Relaxed structures from a DFT study of C substituting for Si at the (103)[010] symmetric tilt grain boundary in C11b WSi2

They can include metastable forms and reference structures, such as a clean host or a free molecule. Learned potentials proposed many of the starting structures, and made any amorphous part.

A slab (CSi139W70), relaxed in r2SCAN with the first 15 atoms held:
210
Lattice="8.029 -6.1993 0 8.029 6.1993 0 0 0 39.41" pbc="T T F"
Si 8.028 -5.709 20.717
W 6.422 -3.69 20.716
W 9.634 -3.69 20.716
Si 4.816 -1.646 20.717
Si 8.028 -1.646 20.717
Si 11.24 -1.646 20.717
Si 3.211 0.49 20.717
Si 6.422 0.49 20.717
Si 9.634 0.49 20.717
Si 12.845 0.49 20.717
W 4.816 2.509 20.716
W 8.028 2.509 20.716
W 11.24 2.509 20.716
Si 6.422 4.553 20.717
Si 9.634 4.553 20.717
Si 3.217 -0.508 6.493
Si 6.428 -0.508 6.493
Si 9.64 -0.508 6.493
Si 12.851 -0.508 6.493
Si 8.034 5.691 6.493
Si 6.42 -4.494 6.584
Si 9.632 -4.494 6.584
Si 4.814 1.705 6.584
Si 8.026 1.706 6.584
Si 11.238 1.705 6.584
W 4.821 -2.532 6.666
W 8.033 -2.532 6.666
W 11.244 -2.532 6.666
W 6.427 3.668 6.666
W 9.639 3.668 6.666
W 1.607 -0.01 8.548
W 4.819 -0.01 8.548
W 8.03 -0.01 8.548
W 11.242 -0.01 8.548
W 14.453 -0.01 8.548
Si 8.031 -4.152 8.562
Si 3.214 -2.097 8.559
Si 6.425 -2.097 8.559
Si 9.637 -2.097 8.559
Si 12.849 -2.097 8.559
Si 3.213 2.048 8.562
Si 6.425 2.048 8.562
Si 9.637 2.048 8.562
Si 12.848 2.048 8.562
Si 8.031 4.102 8.559
Si 8.031 -5.789 10.57
W 6.425 -3.73 10.617
W 9.636 -3.73 10.617
Si 4.819 -1.666 10.594
Si 8.031 -1.666 10.594
Si 11.242 -1.666 10.594
Si 3.213 0.411 10.57
Si 6.425 0.411 10.57
Si 9.636 0.411 10.57
Si 12.848 0.411 10.57
W 4.819 2.47 10.617
W 8.03 2.47 10.617
W 11.242 2.47 10.617
Si 6.425 4.534 10.594
Si 9.636 4.534 10.594
Si 4.819 -3.307 12.606
Si 8.03 -3.307 12.606
Si 11.242 -3.307 12.606
W 3.213 -1.244 12.619
W 6.425 -1.244 12.619
W 9.636 -1.244 12.619
W 12.848 -1.244 12.619
Si 1.607 0.815 12.618
Si 4.819 0.815 12.618
Si 8.03 0.815 12.618
Si 11.242 0.815 12.618
Si 14.453 0.815 12.618
Si 6.425 2.893 12.606
Si 9.636 2.893 12.606
W 8.03 4.955 12.619
W 8.03 -4.953 14.644
Si 6.424 -2.892 14.649
Si 9.636 -2.892 14.649
Si 1.607 -0.812 14.627
Si 4.819 -0.812 14.627
Si 8.03 -0.812 14.627
Si 11.242 -0.812 14.627
Si 14.453 -0.812 14.627
W 3.213 1.247 14.644
W 6.424 1.247 14.644
W 9.636 1.247 14.644
W 12.848 1.247 14.644
Si 4.818 3.307 14.649
Si 8.03 3.307 14.648
Si 11.242 3.307 14.649
Si 6.424 -4.522 16.651
Si 9.636 -4.522 16.651
W 4.818 -2.46 16.666
W 8.03 -2.46 16.666
W 11.242 -2.46 16.666
Si 3.213 -0.406 16.666
Si 6.424 -0.406 16.666
Si 9.636 -0.406 16.666
Si 12.847 -0.406 16.666
Si 4.818 1.678 16.651
Si 8.03 1.678 16.651
Si 11.242 1.678 16.651
W 6.424 3.739 16.666
W 9.636 3.739 16.666
Si 8.03 5.794 16.666
Si 8.03 -4.115 18.687
Si 3.212 -2.034 18.689
Si 6.424 -2.034 18.689
Si 9.636 -2.034 18.689
Si 12.847 -2.034 18.689
W 1.607 0.023 18.678
W 4.818 0.023 18.678
W 8.03 0.023 18.677
W 11.242 0.023 18.678
W 14.453 0.023 18.677
Si 3.212 2.084 18.687
Si 6.424 2.084 18.687
Si 9.635 2.084 18.687
Si 12.847 2.084 18.687
Si 8.03 4.166 18.689
Si 8.027 -4.115 22.746
Si 3.21 -2.035 22.744
Si 6.421 -2.035 22.746
Si 9.632 -2.035 22.746
Si 12.843 -2.035 22.744
Si 3.21 2.084 22.746
Si 6.421 2.083 22.745
Si 9.632 2.083 22.745
Si 12.844 2.084 22.746
Si 8.027 4.164 22.743
W 1.603 0.022 22.756
W 4.814 0.022 22.757
W 8.025 0.021 22.757
W 11.236 0.022 22.757
W 14.447 0.022 22.755
Si 6.419 -4.519 24.781
Si 9.635 -4.519 24.782
W 4.815 -2.461 24.768
W 8.027 -2.462 24.769
W 11.239 -2.461 24.769
Si 3.212 -0.405 24.764
Si 6.422 -0.407 24.77
Si 9.631 -0.407 24.77
Si 12.841 -0.405 24.764
Si 4.818 1.679 24.783
Si 8.027 1.676 24.783
Si 11.235 1.679 24.782
W 6.42 3.736 24.764
W 9.633 3.736 24.764
Si 8.027 5.795 24.761
W 8.027 -4.951 26.789
Si 6.419 -2.888 26.79
Si 9.634 -2.888 26.79
Si 1.608 -0.816 26.79
Si 4.817 -0.816 26.809
Si 8.027 -0.816 26.817
Si 11.236 -0.816 26.809
Si 14.445 -0.816 26.79
W 3.214 1.249 26.794
W 6.42 1.241 26.801
W 9.633 1.241 26.801
W 12.84 1.249 26.793
Si 4.818 3.306 26.788
Si 8.027 3.295 26.777
Si 11.236 3.306 26.788
Si 4.808 -3.294 28.848
Si 8.027 -3.287 28.84
Si 11.247 -3.295 28.849
W 3.203 -1.232 28.793
W 6.416 -1.247 28.816
W 9.637 -1.248 28.816
W 12.851 -1.233 28.793
Si 1.622 0.84 28.782
Si 4.822 0.825 28.822
Si 8.027 0.816 28.838
Si 11.232 0.826 28.821
Si 14.433 0.84 28.781
Si 6.426 2.894 28.841
Si 9.628 2.894 28.841
W 8.027 4.946 28.756
Si 8.027 -5.859 30.651
Si 3.219 0.41 30.833
Si 12.837 0.411 30.831
Si 6.423 4.529 30.837
Si 9.631 4.529 30.836
W 6.456 -3.734 30.891
W 9.598 -3.735 30.898
Si 4.802 -1.656 30.862
Si 8.028 -1.678 30.907
Si 11.252 -1.654 30.862
Si 6.425 0.387 30.896
Si 9.63 0.389 30.894
W 4.809 2.491 30.87
W 8.028 2.491 30.872
W 11.246 2.491 30.866
C 8.028 -4.714 32.262
W 1.514 0.056 32.649
W 14.544 0.059 32.649
Si 3.121 -1.98 32.84
Si 12.922 -1.978 32.84
W 8.031 -0.07 32.785
W 4.739 -0.011 32.753
W 11.317 -0.007 32.751
Si 8.019 4.21 32.84
Si 6.326 -1.962 32.87
Si 9.728 -1.96 32.871
Si 3.204 2.06 32.929
Si 12.856 2.059 32.924
Si 6.41 1.974 32.958
Si 9.653 1.976 32.959

A slab (CSi139W70), relaxed in r2SCAN with the first 15 atoms held:
210
Lattice="8.029 -6.1993 0 8.029 6.1993 0 0 0 39.41" pbc="T T F"
Si 8.028 -5.709 20.717
W 6.422 -3.69 20.716
W 9.634 -3.69 20.716
Si 4.816 -1.646 20.717
Si 8.028 -1.646 20.717
Si 11.24 -1.646 20.717
Si 3.211 0.49 20.717
Si 6.422 0.49 20.717
Si 9.634 0.49 20.717
Si 12.845 0.49 20.717
W 4.816 2.509 20.716
W 8.028 2.509 20.716
W 11.24 2.509 20.716
Si 6.422 4.553 20.717
Si 9.634 4.553 20.717
Si 3.217 -0.508 6.494
Si 6.428 -0.507 6.494
Si 9.64 -0.507 6.494
Si 12.851 -0.508 6.494
Si 8.034 5.692 6.494
Si 6.421 -4.493 6.585
Si 9.632 -4.493 6.585
Si 4.815 1.706 6.584
Si 8.026 1.706 6.585
Si 11.238 1.706 6.585
W 4.821 -2.531 6.667
W 8.033 -2.531 6.667
W 11.245 -2.531 6.667
W 6.427 3.668 6.667
W 9.639 3.668 6.667
W 1.607 -0.009 8.548
W 4.819 -0.009 8.549
W 8.03 -0.009 8.548
W 11.242 -0.009 8.549
W 14.453 -0.009 8.548
Si 8.031 -4.151 8.562
Si 3.214 -2.096 8.56
Si 6.426 -2.096 8.56
Si 9.637 -2.096 8.56
Si 12.849 -2.096 8.56
Si 3.214 2.048 8.562
Si 6.425 2.048 8.562
Si 9.637 2.049 8.562
Si 12.848 2.048 8.562
Si 8.031 4.103 8.56
Si 8.031 -5.788 10.57
W 6.425 -3.729 10.617
W 9.636 -3.729 10.617
Si 4.819 -1.665 10.595
Si 8.031 -1.665 10.595
Si 11.242 -1.665 10.595
Si 3.213 0.411 10.57
Si 6.425 0.411 10.57
Si 9.636 0.411 10.57
Si 12.848 0.411 10.57
W 4.819 2.471 10.617
W 8.03 2.471 10.617
W 11.242 2.47 10.617
Si 6.425 4.534 10.595
Si 9.636 4.534 10.595
Si 4.819 -3.306 12.606
Si 8.03 -3.306 12.606
Si 11.242 -3.306 12.606
W 3.213 -1.243 12.619
W 6.425 -1.243 12.619
W 9.636 -1.243 12.619
W 12.848 -1.243 12.619
Si 1.607 0.816 12.619
Si 4.819 0.816 12.619
Si 8.03 0.816 12.619
Si 11.242 0.816 12.619
Si 14.453 0.816 12.619
Si 6.425 2.893 12.606
Si 9.636 2.893 12.606
W 8.03 4.956 12.619
W 8.03 -4.952 14.644
Si 6.424 -2.892 14.649
Si 9.636 -2.892 14.649
Si 1.607 -0.811 14.627
Si 4.819 -0.811 14.627
Si 8.03 -0.811 14.627
Si 11.242 -0.811 14.627
Si 14.453 -0.811 14.627
W 3.213 1.247 14.644
W 6.424 1.247 14.644
W 9.636 1.247 14.644
W 12.847 1.247 14.644
Si 4.818 3.308 14.649
Si 8.03 3.308 14.649
Si 11.242 3.308 14.649
Si 6.424 -4.521 16.651
Si 9.636 -4.521 16.651
W 4.818 -2.46 16.666
W 8.03 -2.46 16.666
W 11.241 -2.46 16.666
Si 3.212 -0.405 16.667
Si 6.424 -0.405 16.667
Si 9.635 -0.405 16.667
Si 12.847 -0.405 16.667
Si 4.818 1.678 16.651
Si 8.03 1.678 16.651
Si 11.242 1.678 16.651
W 6.424 3.739 16.666
W 9.636 3.739 16.666
Si 8.03 5.794 16.667
Si 8.029 -4.114 18.688
Si 3.212 -2.034 18.69
Si 6.424 -2.033 18.69
Si 9.635 -2.033 18.69
Si 12.847 -2.034 18.69
W 1.607 0.024 18.677
W 4.819 0.024 18.678
W 8.03 0.024 18.677
W 11.242 0.024 18.678
W 14.453 0.024 18.676
Si 3.212 2.085 18.688
Si 6.424 2.085 18.688
Si 9.635 2.085 18.688
Si 12.847 2.085 18.688
Si 8.03 4.166 18.69
Si 8.027 -4.116 22.749
Si 3.211 -2.037 22.746
Si 6.421 -2.036 22.747
Si 9.632 -2.036 22.747
Si 12.842 -2.037 22.746
Si 3.209 2.083 22.749
Si 6.419 2.082 22.749
Si 9.634 2.082 22.749
Si 12.844 2.083 22.749
Si 8.027 4.162 22.745
W 1.602 0.022 22.751
W 4.814 0.021 22.755
W 8.025 0.022 22.753
W 11.237 0.021 22.755
W 14.448 0.022 22.75
Si 6.422 -4.52 24.784
Si 9.631 -4.52 24.784
W 4.818 -2.461 24.767
W 8.027 -2.455 24.765
W 11.236 -2.461 24.767
Si 3.209 -0.404 24.768
Si 6.422 -0.405 24.769
Si 9.631 -0.405 24.769
Si 12.844 -0.404 24.768
Si 4.808 1.675 24.791
Si 8.027 1.678 24.786
Si 11.246 1.676 24.791
W 6.415 3.735 24.757
W 9.638 3.735 24.757
Si 8.027 5.791 24.763
W 8.026 -4.939 26.776
Si 6.424 -2.892 26.797
Si 9.629 -2.892 26.797
Si 1.608 -0.811 26.791
Si 4.816 -0.813 26.805
Si 8.026 -0.815 26.815
Si 11.237 -0.813 26.805
Si 14.445 -0.811 26.791
W 3.199 1.249 26.801
W 6.417 1.239 26.799
W 9.636 1.239 26.799
W 12.855 1.249 26.801
Si 4.813 3.306 26.789
Si 8.027 3.307 26.781
Si 11.24 3.306 26.789
W 8.027 4.903 28.712
Si 4.824 -3.292 28.845
Si 8.027 -3.295 28.843
Si 11.228 -3.293 28.845
W 3.22 -1.225 28.784
W 6.417 -1.239 28.817
W 9.636 -1.239 28.817
W 12.833 -1.225 28.784
Si 4.803 0.836 28.817
Si 8.027 0.832 28.824
Si 11.25 0.837 28.817
Si 6.412 2.9 28.84
Si 9.641 2.9 28.839
Si 1.506 0.781 28.866
Si 14.547 0.781 28.864
Si 3.197 0.436 30.824
Si 12.856 0.437 30.821
Si 6.495 4.644 30.768
Si 9.558 4.644 30.77
W 6.498 -3.712 30.924
W 9.556 -3.711 30.926
Si 4.785 -1.63 30.864
Si 8.025 -1.599 30.863
Si 11.269 -1.629 30.862
Si 6.399 0.424 30.872
Si 9.654 0.425 30.871
W 4.809 2.517 30.853
W 8.026 2.509 30.886
W 11.245 2.516 30.852
C 8.027 -5.055 31.63
W 14.558 0.085 32.649
W 8.027 0.041 32.739
W 1.494 0.082 32.653
Si 3.072 -1.955 32.811
Si 12.968 -1.954 32.809
Si 9.66 -1.923 32.847
W 4.745 -0.008 32.754
W 11.31 -0.007 32.753
Si 8.019 4.261 32.78
Si 6.385 -1.929 32.855
Si 3.207 2.011 32.922
Si 6.354 2.037 32.935
Si 9.707 2.035 32.937
Si 12.854 2.016 32.92
Si 8.032 -3.893 33.298

A slab (CSi139W70), relaxed in r2SCAN with the first 15 atoms held:
210
Lattice="8.029 -6.1993 0 8.029 6.1993 0 0 0 39.41" pbc="T T F"
Si 8.028 -5.709 20.717
W 6.422 -3.69 20.716
W 9.634 -3.69 20.716
Si 4.816 -1.646 20.717
Si 8.028 -1.646 20.717
Si 11.24 -1.646 20.717
Si 3.211 0.49 20.717
Si 6.422 0.49 20.717
Si 9.634 0.49 20.717
Si 12.845 0.49 20.717
W 4.816 2.509 20.716
W 8.028 2.509 20.716
W 11.24 2.509 20.716
Si 6.422 4.553 20.717
Si 9.634 4.553 20.717
Si 9.637 -4.596 6.533
Si 3.159 -0.506 6.486
Si 6.509 -0.517 6.544
Si 12.766 -0.516 6.545
Si 8.087 5.689 6.488
Si 6.474 -4.417 6.608
Si 7.955 1.709 6.586
Si 11.322 1.707 6.583
Si 4.767 1.78 6.605
W 9.639 3.605 6.643
W 4.823 -2.507 6.668
W 8.127 -2.527 6.688
W 11.146 -2.525 6.687
W 6.42 3.691 6.667
Si 3.198 -2.109 8.55
W 4.808 -0.003 8.502
W 14.463 -0.002 8.501
Si 9.637 1.964 8.511
Si 8.046 4.089 8.549
Si 8.075 -4.14 8.57
Si 6.427 -2.089 8.568
Si 12.847 -2.089 8.567
Si 9.636 -2.008 8.565
W 1.607 -0.019 8.571
W 8.001 -0.01 8.603
W 11.272 -0.011 8.604
Si 3.169 2.06 8.57
Si 6.411 2.057 8.561
Si 12.861 2.058 8.562
Si 8.031 -5.788 10.569
W 6.43 -3.733 10.613
W 9.637 -3.722 10.623
Si 4.816 -1.665 10.591
Si 8.034 -1.661 10.605
Si 11.238 -1.662 10.605
Si 3.213 0.411 10.57
Si 6.426 0.406 10.556
Si 9.636 0.408 10.576
Si 12.846 0.406 10.556
W 4.814 2.466 10.613
W 8.029 2.473 10.613
W 11.243 2.473 10.613
Si 6.428 4.534 10.591
Si 9.636 4.521 10.59
Si 4.818 -3.308 12.601
Si 8.029 -3.303 12.611
Si 11.244 -3.303 12.611
W 3.214 -1.245 12.617
W 6.418 -1.245 12.62
W 9.636 -1.243 12.634
W 12.854 -1.245 12.62
Si 1.607 0.813 12.615
Si 4.819 0.816 12.617
Si 8.028 0.815 12.617
Si 11.244 0.815 12.617
Si 14.454 0.816 12.617
Si 6.426 2.891 12.601
Si 9.636 2.889 12.602
W 8.03 4.954 12.616
W 8.03 -4.953 14.644
Si 6.423 -2.892 14.648
Si 1.607 -0.812 14.625
Si 4.818 -0.813 14.626
Si 8.029 -0.812 14.627
Si 11.244 -0.812 14.627
Si 14.454 -0.813 14.626
W 3.213 1.246 14.644
W 6.424 1.246 14.643
W 9.636 1.248 14.644
W 12.848 1.246 14.643
Si 4.821 3.307 14.648
Si 8.031 3.306 14.647
Si 11.241 3.306 14.647
Si 9.636 -2.892 14.651
Si 8.03 1.677 16.65
Si 11.242 1.678 16.65
Si 6.425 -4.522 16.651
Si 9.636 -4.522 16.651
W 4.818 -2.461 16.666
W 8.029 -2.461 16.668
W 11.243 -2.461 16.667
Si 3.212 -0.406 16.666
Si 6.424 -0.406 16.666
Si 9.636 -0.406 16.666
Si 12.848 -0.406 16.666
Si 4.818 1.678 16.65
W 6.425 3.739 16.666
W 9.636 3.739 16.666
Si 8.03 5.793 16.666
Si 8.03 -4.115 18.687
Si 3.213 -2.034 18.689
Si 6.424 -2.034 18.689
Si 9.636 -2.034 18.689
Si 12.848 -2.034 18.689
W 1.608 0.023 18.678
W 4.819 0.023 18.677
W 8.031 0.023 18.678
W 11.243 0.023 18.678
W 14.454 0.023 18.678
Si 3.213 2.084 18.687
Si 6.424 2.084 18.687
Si 9.636 2.084 18.686
Si 12.847 2.084 18.687
Si 8.03 4.165 18.689
Si 8.026 -4.115 22.746
Si 3.209 -2.035 22.745
Si 6.42 -2.035 22.744
Si 9.632 -2.034 22.744
Si 12.844 -2.035 22.745
Si 3.209 2.084 22.746
Si 6.421 2.084 22.746
Si 9.632 2.083 22.746
Si 12.844 2.084 22.746
Si 8.027 4.164 22.745
W 1.601 0.023 22.755
W 4.813 0.022 22.756
W 8.024 0.022 22.756
W 11.236 0.022 22.756
W 14.447 0.022 22.756
Si 6.419 -4.52 24.782
Si 9.632 -4.521 24.782
W 4.815 -2.461 24.766
W 8.026 -2.46 24.767
W 11.238 -2.46 24.767
Si 3.209 -0.405 24.766
Si 6.42 -0.404 24.766
Si 9.632 -0.405 24.767
Si 12.844 -0.404 24.766
Si 4.816 1.68 24.782
Si 8.027 1.68 24.784
Si 11.238 1.68 24.784
W 6.421 3.738 24.765
W 9.632 3.737 24.767
Si 8.026 5.794 24.766
W 8.023 -4.953 26.79
Si 6.42 -2.891 26.787
Si 9.632 -2.893 26.785
Si 1.604 -0.819 26.806
Si 4.816 -0.816 26.804
Si 8.024 -0.812 26.802
Si 11.24 -0.812 26.803
Si 14.449 -0.816 26.804
W 3.212 1.246 26.79
W 6.421 1.247 26.796
W 9.633 1.247 26.799
W 12.844 1.246 26.796
Si 4.815 3.308 26.787
Si 8.027 3.306 26.79
Si 11.238 3.306 26.79
Si 4.821 -3.293 28.84
Si 8.026 -3.299 28.828
Si 11.239 -3.299 28.828
W 3.212 -1.248 28.797
W 6.426 -1.238 28.799
W 9.632 -1.225 28.799
W 12.838 -1.238 28.8
Si 1.603 0.82 28.803
Si 4.816 0.823 28.814
Si 8.023 0.825 28.816
Si 11.242 0.825 28.816
Si 14.449 0.823 28.814
Si 6.415 2.906 28.839
W 8.023 4.951 28.797
Si 9.633 2.898 28.851
Si 8.021 -5.807 30.841
W 9.633 -3.731 30.812
Si 8.043 -1.676 30.849
Si 3.215 0.392 30.841
Si 9.633 0.401 30.835
Si 9.632 4.56 30.837
W 6.425 -3.722 30.86
Si 4.829 -1.667 30.855
Si 11.22 -1.677 30.851
Si 6.407 0.399 30.852
Si 12.857 0.4 30.853
W 4.812 2.476 30.86
W 8.024 2.464 30.898
W 11.242 2.466 30.9
Si 6.408 4.531 30.856
W 1.604 -0.01 32.727
W 4.82 -0.039 32.743
W 14.446 -0.041 32.744
Si 9.625 -2.165 32.823
Si 3.226 -1.956 32.842
W 8.115 -0.005 32.802
W 11.152 -0.007 32.801
Si 8.008 4.239 32.845
Si 8.03 -4.199 32.92
Si 6.408 -2.003 32.867
Si 12.849 -2.003 32.866
Si 3.208 2.002 32.919
Si 6.351 1.98 32.932
Si 12.921 1.98 32.934
Si 9.634 2.327 32.903
C 9.633 0.789 33.892

A slab (CSi139W70), relaxed in r2SCAN with the first 15 atoms held:
210
Lattice="8.029 -6.1993 0 8.029 6.1993 0 0 0 39.41" pbc="T T F"
Si 8.028 -5.709 20.717
W 6.422 -3.69 20.716
W 9.634 -3.69 20.716
Si 4.816 -1.646 20.717
Si 8.028 -1.646 20.717
Si 11.24 -1.646 20.717
Si 3.211 0.49 20.717
Si 6.422 0.49 20.717
Si 9.634 0.49 20.717
Si 12.845 0.49 20.717
W 4.816 2.509 20.716
W 8.028 2.509 20.716
W 11.24 2.509 20.716
Si 6.422 4.553 20.717
Si 9.634 4.553 20.717
C 9.633 1.893 5.72
Si 7.938 1.592 6.411
Si 11.331 1.591 6.409
Si 9.636 -4.582 6.545
Si 6.518 -0.533 6.54
Si 12.755 -0.532 6.54
Si 3.197 -0.437 6.5
Si 8.055 5.752 6.498
Si 6.483 -4.398 6.621
Si 4.757 1.797 6.619
W 9.646 3.681 6.623
W 4.787 -2.529 6.653
W 8.138 -2.515 6.691
W 11.136 -2.515 6.691
W 6.45 3.67 6.651
W 4.814 -0.002 8.498
W 14.46 -0.002 8.494
Si 9.639 1.967 8.531
Si 8.069 -4.129 8.575
Si 3.222 -2.088 8.559
Si 6.413 -2.103 8.554
Si 12.861 -2.103 8.555
Si 9.636 -2.004 8.573
W 1.609 -0.018 8.568
W 7.996 -0.012 8.614
W 11.278 -0.013 8.614
Si 3.176 2.07 8.575
Si 6.451 2.055 8.551
Si 12.822 2.054 8.552
Si 8.025 4.107 8.552
Si 8.024 -5.787 10.574
W 6.424 -3.735 10.609
W 9.637 -3.73 10.618
Si 4.819 -1.664 10.59
Si 8.032 -1.661 10.601
Si 11.242 -1.661 10.601
Si 3.222 0.413 10.576
Si 6.431 0.404 10.559
Si 9.637 0.406 10.579
Si 12.843 0.404 10.558
W 4.821 2.465 10.61
W 8.035 2.479 10.614
W 11.239 2.479 10.614
Si 6.427 4.535 10.589
Si 9.637 4.523 10.591
Si 4.817 -3.306 12.602
Si 8.026 -3.303 12.608
Si 11.248 -3.303 12.608
W 3.215 -1.242 12.619
W 6.418 -1.244 12.621
W 9.637 -1.245 12.633
W 12.856 -1.244 12.62
Si 1.608 0.815 12.618
Si 4.822 0.818 12.617
Si 8.031 0.815 12.617
Si 11.243 0.815 12.617
Si 14.452 0.819 12.617
Si 6.429 2.893 12.602
Si 9.637 2.893 12.605
W 8.029 4.957 12.618
W 8.031 -4.952 14.644
Si 6.424 -2.892 14.649
Si 1.608 -0.81 14.626
Si 4.819 -0.812 14.627
Si 8.03 -0.813 14.627
Si 11.245 -0.813 14.627
Si 14.455 -0.812 14.626
W 3.214 1.247 14.645
W 6.425 1.247 14.643
W 9.637 1.248 14.645
W 12.849 1.247 14.644
Si 4.822 3.308 14.649
Si 8.031 3.307 14.647
Si 11.242 3.307 14.647
Si 9.637 -2.891 14.65
Si 6.425 -4.521 16.651
Si 9.637 -4.521 16.651
W 4.819 -2.46 16.666
W 8.03 -2.46 16.668
W 11.243 -2.46 16.667
Si 3.213 -0.406 16.666
Si 6.425 -0.405 16.666
Si 9.637 -0.406 16.667
Si 12.848 -0.405 16.666
Si 4.82 1.678 16.651
Si 8.031 1.678 16.651
Si 11.243 1.678 16.651
W 6.426 3.739 16.666
W 9.637 3.739 16.666
Si 8.031 5.794 16.666
Si 8.03 -4.115 18.688
Si 3.213 -2.034 18.689
Si 6.425 -2.034 18.689
Si 9.637 -2.034 18.69
Si 12.849 -2.034 18.689
W 1.609 0.023 18.679
W 4.821 0.023 18.677
W 8.032 0.023 18.678
W 11.244 0.023 18.678
W 14.456 0.023 18.677
Si 3.213 2.085 18.688
Si 6.425 2.085 18.687
Si 9.636 2.085 18.687
Si 12.848 2.085 18.687
Si 8.031 4.166 18.689
Si 8.026 -4.116 22.747
Si 3.208 -2.036 22.746
Si 6.42 -2.036 22.745
Si 9.631 -2.036 22.746
Si 12.843 -2.036 22.746
Si 3.208 2.084 22.747
Si 6.42 2.084 22.747
Si 9.632 2.083 22.747
Si 12.843 2.084 22.747
Si 8.026 4.164 22.745
W 1.6 0.022 22.755
W 4.811 0.022 22.754
W 8.023 0.022 22.754
W 11.235 0.022 22.754
W 14.446 0.022 22.754
Si 6.42 -4.52 24.784
Si 9.631 -4.52 24.784
W 4.814 -2.461 24.765
W 8.026 -2.461 24.765
W 11.237 -2.461 24.765
Si 3.208 -0.405 24.767
Si 6.42 -0.405 24.767
Si 9.631 -0.405 24.767
Si 12.843 -0.405 24.767
Si 4.814 1.679 24.784
Si 8.026 1.679 24.784
Si 11.237 1.679 24.784
W 6.42 3.738 24.765
W 9.632 3.738 24.765
Si 8.026 5.794 24.767
W 8.025 -4.952 26.792
Si 6.42 -2.892 26.789
Si 9.631 -2.892 26.789
Si 1.603 -0.815 26.805
Si 4.814 -0.815 26.805
Si 8.026 -0.815 26.805
Si 11.237 -0.815 26.805
Si 14.449 -0.815 26.805
W 3.208 1.247 26.792
W 6.42 1.247 26.792
W 9.631 1.247 26.793
W 12.843 1.247 26.792
Si 4.814 3.307 26.789
Si 8.026 3.307 26.789
Si 11.237 3.307 26.789
Si 4.815 -3.297 28.841
Si 8.026 -3.297 28.841
Si 11.238 -3.297 28.841
W 3.208 -1.237 28.794
W 6.42 -1.237 28.794
W 9.631 -1.237 28.794
W 12.843 -1.237 28.794
Si 1.603 0.826 28.817
Si 4.814 0.826 28.817
Si 8.026 0.826 28.817
Si 11.238 0.826 28.817
Si 14.449 0.826 28.817
Si 6.42 2.903 28.841
Si 9.632 2.903 28.841
W 8.026 4.962 28.794
Si 4.815 -1.66 30.849
Si 8.026 -1.66 30.849
Si 11.238 -1.66 30.849
Si 6.42 4.54 30.849
Si 9.632 4.54 30.849
Si 8.027 -5.804 30.851
W 6.42 -3.717 30.863
W 9.631 -3.717 30.863
Si 3.209 0.395 30.851
Si 6.421 0.395 30.851
Si 9.632 0.395 30.851
Si 12.844 0.395 30.851
W 4.814 2.482 30.863
W 8.026 2.482 30.863
W 11.237 2.482 30.863
W 1.605 -0.04 32.744
W 4.817 -0.04 32.744
W 8.028 -0.04 32.744
W 11.24 -0.04 32.744
W 14.451 -0.04 32.744
Si 3.204 -2.002 32.827
Si 6.416 -2.002 32.827
Si 9.627 -2.002 32.827
Si 12.839 -2.002 32.827
Si 8.022 4.197 32.827
Si 8.029 -4.215 32.917
Si 3.212 1.984 32.917
Si 6.423 1.984 32.917
Si 9.635 1.984 32.917
Si 12.847 1.984 32.917
